Relaxed structures: amorphous Fe65Ni23P12

A learned potential made each cell by melting and quenching, and DFT then relaxed it at 0 K.

A cell of the glass, with its volume free (Fe65Ni23P12), relaxed in r2SCAN:
100
Lattice="10.5458 0 0 0 10.5458 0 0 0 10.5458" pbc="T T T"
Ni 2.15 10.35 0.018
Fe 1.351 4.376 0.094
Ni 2.886 2.578 0.232
Fe 0.079 6.614 0.36
Fe 10.279 9.086 0.528
Ni 3.83 4.694 0.585
Ni 8.317 7.711 0.728
Fe 6.233 5.877 0.879
Fe 6.055 9.266 0.899
Ni 9.615 0.642 0.997
Fe 7.179 0.844 1.113
Fe 5.428 2.967 1.124
Fe 7.957 3.257 1.109
Fe 1.896 8.158 1.317
P 2.225 5.865 1.774
Fe 3.776 9.51 1.801
Ni 4.177 7.023 1.882
Fe 2.668 1.18 1.991
P 5.005 0.854 2.077
Fe 10.387 4.755 2.086
Fe 8.484 9.456 2.285
Fe 0.226 2.26 2.37
Fe 2.258 3.639 2.447
Fe 8.373 5.915 2.381
P 6.786 7.759 2.423
Fe 0.892 10.237 2.613
Fe 10.279 7.512 2.681
P 6.735 4.282 2.772
Fe 4.439 4.725 2.864
Fe 8.696 1.173 3.135
Fe 6.534 2.113 3.398
Fe 6.313 10.109 3.39
Ni 4.159 2.391 3.503
Ni 2.553 8.229 3.561
Fe 8.768 3.55 3.718
Ni 1.405 5.897 3.779
Ni 6.294 6.131 3.832
Fe 4.986 8.216 3.965
Fe 3.738 10.404 4.077
P 9.677 9.73 4.234
Fe 1.979 1.634 4.254
Fe 0.605 3.7 4.335
Fe 9.531 5.665 4.565
Fe 7.66 8.261 4.594
Fe 3.786 6.24 4.749
Fe 3.008 3.919 4.896
Fe 10.171 1.381 4.965
Fe 5.624 3.982 5.008
Ni 1.269 9.785 5.083
Fe 7.732 0.146 5.223
Ni 10.183 7.847 5.205
P 1.76 7.309 5.42
Fe 5.421 1.504 5.532
Ni 7.755 2.482 5.721
Ni 7.61 5.011 5.921
Fe 5.909 7.053 6.026
Fe 3.484 8.652 5.977
Fe 5.593 9.711 6.063
Ni 3.108 0.635 6.221
Fe 9.714 3.668 6.188
Fe 1.406 5.159 6.377
Ni 1.413 2.591 6.457
P 8.515 7.097 6.451
Fe 9.416 9.696 6.83
Ni 3.754 2.956 6.869
Fe 4.513 5.188 6.855
P 1.023 0.354 6.995
Fe 0.882 8.335 7.282
Ni 9.71 1.576 7.368
Fe 6.163 3.255 7.4
Fe 7.363 0.846 7.548
Fe 7.365 8.735 7.459
Ni 9.625 5.611 7.579
Fe 2.963 7.005 7.704
Fe 4.804 1.091 7.855
P 5.06 8.023 7.977
Fe 7.08 5.954 8.054
Fe 8.338 3.591 8.323
Fe 3.116 9.767 8.26
Fe 0.378 3.544 8.45
Fe 2.389 1.696 8.547
Ni 2.619 4.547 8.514
P 0.894 6.153 8.652
Fe 9.319 7.791 8.85
Ni 5.827 9.878 8.961
Ni 0.141 10.321 8.982
Fe 4.446 3.217 9.205
Fe 4.895 5.854 9.199
Fe 1.456 8.325 9.495
Fe 8.903 1.623 9.605
Fe 6.531 1.872 9.575
Ni 6.637 7.641 9.638
P 6.502 4.242 9.745
Fe 8.105 9.826 9.789
Fe 4.032 8.403 10.12
Fe 8.486 5.55 10.228
Fe 2.673 6.441 10.165
Fe 4.398 0.698 10.334
Fe 0.766 1.75 10.356
P 9.808 3.573 10.478

A cell of the glass, with its volume free (Fe65Ni23P12), relaxed in r2SCAN:
100
Lattice="10.5252 0 0 0 10.5252 0 0 0 10.5252" pbc="T T T"
Fe 10.13 4.125 0.033
P 1.67 3.113 0.064
P 8.277 6.685 0.229
Ni 1.583 10.055 0.168
Fe 4.86 5.015 0.262
Ni 8.609 0.217 0.57
Ni 5.747 0.981 0.628
Fe 2.402 5.248 0.598
Fe 9.924 8.509 0.76
P 6.194 3.184 0.892
Fe 3.752 2.994 1.212
Ni 3.711 7.032 1.183
Fe 0.078 6.213 1.339
Ni 7.384 8.598 1.254
Ni 3.623 0.344 1.588
Fe 8.279 4.621 1.623
Fe 5.032 8.887 1.669
P 10.521 10.45 1.716
Fe 1.558 1.559 1.802
Fe 9.749 2.198 2.002
Fe 1.104 4.043 2.229
Fe 6.086 6.425 2.16
Fe 2.349 8.88 2.183
Fe 7.423 1.917 2.391
Fe 8.57 7.03 2.511
P 6.403 10.41 2.58
Fe 3.74 5.071 2.761
Fe 6.053 4.122 2.919
Ni 1.828 6.595 2.932
Ni 5.068 1.727 3.021
Fe 8.634 9.909 2.973
Fe 0.107 8.28 3.181
Fe 4.226 7.454 3.541
P 2.672 0.52 3.569
Ni 2.797 2.706 3.608
P 8.518 3.568 3.621
Fe 10.005 5.423 3.826
Fe 6.597 8.315 3.808
Ni 0.504 0.145 3.948
Fe 4.507 9.802 3.941
Fe 0.35 2.793 4.287
Fe 7.518 5.619 4.256
Fe 8.809 1.453 4.358
P 4.446 3.698 4.538
Ni 1.774 4.73 4.534
Ni 8.806 7.71 4.684
Fe 6.697 0.238 4.85
Fe 2.39 8.757 4.853
Fe 6.637 2.839 5.06
Fe 5.241 5.778 5.095
P 2.804 6.536 5.059
Fe 4.366 1.527 5.263
Fe 0.523 7.098 5.294
Fe 9.037 9.818 5.475
Fe 2.256 0.517 5.8
Fe 8.91 3.532 5.918
Fe 2.348 2.983 6.146
Fe 6.769 7.589 6.148
Ni 10.523 1.39 6.209
Ni 8.992 5.975 6.224
Ni 4.747 9.825 6.348
Fe 0.448 4.658 6.527
P 6.981 5.094 6.539
Ni 0.615 9.443 6.452
P 8.165 1.303 6.596
Fe 4.14 7.519 6.583
Fe 4.846 3.603 6.848
Fe 2.957 5.264 6.986
Fe 5.943 1.326 7.054
Ni 7.21 9.719 7.157
Fe 9.362 8.044 7.258
Fe 1.562 7.246 7.534
Fe 3.568 1.568 7.623
Fe 7.215 3.221 7.798
Fe 2.898 9.32 7.87
Ni 5.377 5.57 8.117
Fe 9.425 10.505 8.111
Fe 1.313 0.655 8.175
Fe 9.462 2.395 8.26
Fe 1.218 3.046 8.311
Fe 9.231 4.746 8.347
Fe 7.592 6.66 8.332
Ni 5.493 8.292 8.268
Fe 4.887 0.108 8.782
Fe 3.393 3.951 9.049
Fe 1.239 5.33 9.026
Fe 0.444 8.984 8.967
Ni 7.294 0.793 9.075
Fe 3.54 6.683 9.12
Fe 5.388 2.651 9.27
Ni 9.994 6.837 9.369
Fe 8.242 8.814 9.379
Fe 7.178 4.803 9.927
Fe 3.037 1.337 9.962
P 6.232 9.559 10.138
Ni 0.095 1.491 10.223
Fe 3.721 9.057 10.222
Fe 5.856 7.181 10.275
Fe 8.205 2.553 10.364
Ni 1.666 7.535 10.391

A cell of the glass, with its volume free (Fe65Ni23P12), relaxed in r2SCAN:
100
Lattice="10.5392 0 0 0 10.5392 0 0 0 10.5392" pbc="T T T"
Fe 1.143 1.48 0.144
Fe 10.129 3.32 0.14
Fe 2.81 6.804 0.084
Fe 0.491 5.737 0.333
Fe 7.747 3.154 0.623
Ni 8.639 5.47 0.641
P 4.905 4.084 0.688
Fe 10.463 9.997 0.662
P 6.989 1.046 0.769
Ni 9.495 7.745 0.801
Fe 4.819 0.171 0.92
Fe 2.283 4.015 0.856
Ni 5.184 6.37 0.871
Fe 8.066 9.585 1.224
Ni 2.578 10.429 1.403
Fe 1.276 8.237 1.518
Fe 5.884 8.693 1.757
Fe 9.206 1.394 1.932
Ni 5.496 2.395 1.861
P 0.708 2.649 2.103
Ni 6.588 4.705 2.089
P 2.124 6.116 2.099
Fe 7.635 7.032 2.172
Fe 9.337 3.949 2.409
Fe 3.696 7.821 2.423
Fe 3.981 4.756 2.604
Fe 2.932 1.988 2.663
Fe 10.043 6.404 2.755
Fe 0.703 0.43 2.914
Ni 6.831 0.552 2.854
Fe 9.674 8.866 3.111
Fe 1.336 4.488 3.291
P 2.538 9.654 3.402
Fe 5.598 6.772 3.566
Ni 4.811 9.889 3.642
Fe 7.651 2.673 3.67
Ni 7.288 8.976 3.661
P 7.679 5.103 3.841
Fe 1.555 7.465 3.795
Fe 4.971 1.714 4.086
Fe 9.134 0.455 4.236
Fe 0.597 2.401 4.533
Ni 3.16 3.397 4.603
Fe 5.471 4.202 4.56
Fe 3.43 5.988 4.567
Fe 9.865 4.82 4.658
Fe 8.108 7.008 4.819
Fe 2.588 0.822 5.117
P 10.284 7.488 5.095
Fe 0.863 9.455 5.082
Fe 6.863 0.359 5.231
Fe 3.403 8.603 5.201
Fe 5.923 8.426 5.5
P 1.558 4.743 5.566
Ni 6.597 2.579 5.816
Fe 8.692 9.158 5.813
Fe 8.969 2.236 5.941
Fe 7.892 4.451 6.027
Fe 6.103 6.025 6.029
Ni 4.608 0.01 6.187
Ni 1.639 6.937 6.255
Fe 4.329 2.295 6.364
Fe 0.374 0.728 6.473
Ni 1.96 2.815 6.636
P 4.192 7.04 6.557
Ni 10.435 3.962 6.812
Fe 9.439 6.224 6.809
Fe 3.489 4.926 6.972
Fe 2.254 9.545 7.252
P 6.741 9.763 7.277
Fe 10.392 8.432 7.429
Ni 8.707 0.38 7.567
Ni 7.506 7.755 7.616
Ni 6.331 1.283 7.699
Fe 5.747 3.97 7.652
Ni 4.798 8.785 7.811
P 7.49 5.547 7.982
Fe 7.962 2.937 8.24
Fe 2.207 1.208 8.295
Ni 10.328 2.156 8.375
P 3.751 2.926 8.371
Fe 1.021 5.914 8.429
Fe 2.911 7.377 8.404
Ni 5.394 6.49 8.536
Fe 4.404 0.397 8.78
Fe 0.345 10.41 8.839
Ni 9.516 4.553 8.9
Fe 1.548 3.629 9.035
Fe 9.203 6.803 9.207
Fe 8.873 9.146 9.356
Fe 3.733 4.914 9.471
Fe 0.767 8.075 9.616
Fe 6.556 10.025 9.631
Fe 5.823 2.446 9.724
Fe 2.595 9.637 9.793
Fe 8.877 1.085 9.964
Fe 6.65 4.951 9.963
Fe 4.699 8.414 10.186
Ni 7.115 7.551 10.33
Fe 3.48 2.037 10.506

A cell of the glass, with its volume free (Fe65Ni23P12), relaxed in r2SCAN:
100
Lattice="10.5398 0 0 0 10.5398 0 0 0 10.5398" pbc="T T T"
Fe 4.885 8.455 0.008
Fe 4.283 0.741 0.35
Fe 6.447 10.195 0.284
Fe 2.028 1.417 0.389
P 10.328 1.794 0.564
Fe 6.415 2.106 0.691
P 9.16 7.125 0.725
Ni 2.455 9.405 0.798
Fe 10.438 5.027 0.879
P 3.111 7.24 0.898
Fe 8.465 3.336 1.018
Ni 8.739 0.418 1.149
Fe 5.213 6.242 1.42
Fe 2.759 4.802 1.525
Ni 7.657 5.723 1.478
Fe 0.94 7.085 1.626
Fe 7.156 8.404 1.851
P 6.335 4.116 2.05
Fe 9.895 8.946 1.957
Fe 4.358 2.722 2.083
Ni 0.724 0.344 2.156
Fe 1.28 2.902 2.174
Fe 4.559 8.658 2.425
Fe 5.612 0.319 2.532
Fe 3.171 0.618 2.499
Ni 9.519 1.97 2.881
P 9.824 4.144 3.013
Fe 9.26 6.397 3.019
Fe 1.964 8.97 3.077
Fe 7.981 0.052 3.236
Ni 6.903 2.343 3.204
Fe 3.496 6.474 3.244
Fe 1.194 5.35 3.348
Fe 6.464 6.777 3.535
Ni 5.005 4.607 3.662
Fe 2.778 3.555 3.894
Ni 0.278 7.739 4.037
Ni 8.512 8.391 3.992
Fe 7.775 4.556 4.091
Fe 10.146 10.186 4.215
Ni 6.236 9.148 4.279
Fe 1.779 1.043 4.372
Fe 3.791 9.746 4.538
Fe 4.268 1.746 4.594
Fe 0.355 3.066 4.736
P 6.517 0.822 4.801
Fe 4.63 7.49 5.11
Fe 8.704 1.858 5.202
Fe 2.128 6.979 5.243
Fe 10.228 5.527 5.255
Ni 1.54 9.34 5.4
Fe 6.275 3.122 5.579
Fe 8.189 6.647 5.568
Fe 5.98 5.562 5.744
P 1.818 4.746 5.799
Fe 4.037 4.166 5.896
Fe 8.083 9.789 5.934
Fe 0.194 0.735 6.249
Fe 2.256 2.533 6.348
P 6.512 8.04 6.301
Fe 10.133 8.232 6.327
Fe 8.264 4.132 6.52
Fe 5.313 10.165 6.475
Fe 2.867 0.335 6.741
P 4.631 2.011 6.927
Fe 3.317 8.489 6.888
Fe 7.185 1.341 7.076
Fe 0.2 3.681 7.098
Ni 3.894 6.173 7.186
Ni 9.563 6.019 7.509
Fe 1.445 6.618 7.527
P 9.255 2.023 7.61
Fe 1.09 9.287 7.822
Fe 6.828 5.712 7.985
Fe 8.174 7.822 7.978
Fe 9.361 10.093 8.023
Ni 5.056 3.993 8.068
Ni 2.55 4.376 8.107
Ni 5.362 7.836 8.16
Ni 0.86 1.434 8.466
Fe 6.816 9.761 8.454
Fe 3.21 1.936 8.715
Fe 7.413 3.326 8.741
Ni 4.369 10.002 8.734
Fe 5.679 1.54 8.977
P 0.326 5.017 8.998
Ni 2.821 8.041 9.184
Fe 10.428 7.684 9.3
P 2.294 10.36 9.338
Ni 9.81 3.139 9.462
Fe 4.424 5.978 9.527
Fe 8.174 1.124 9.566
Fe 8.566 5.344 9.679
Ni 1.949 5.978 10.023
Fe 6.848 7.176 10.11
Ni 1.608 3.548 10.181
Fe 8.553 9.06 10.159
Ni 0.167 10.237 10.198
Fe 4.014 3.47 10.304
Fe 6.229 4.527 10.333
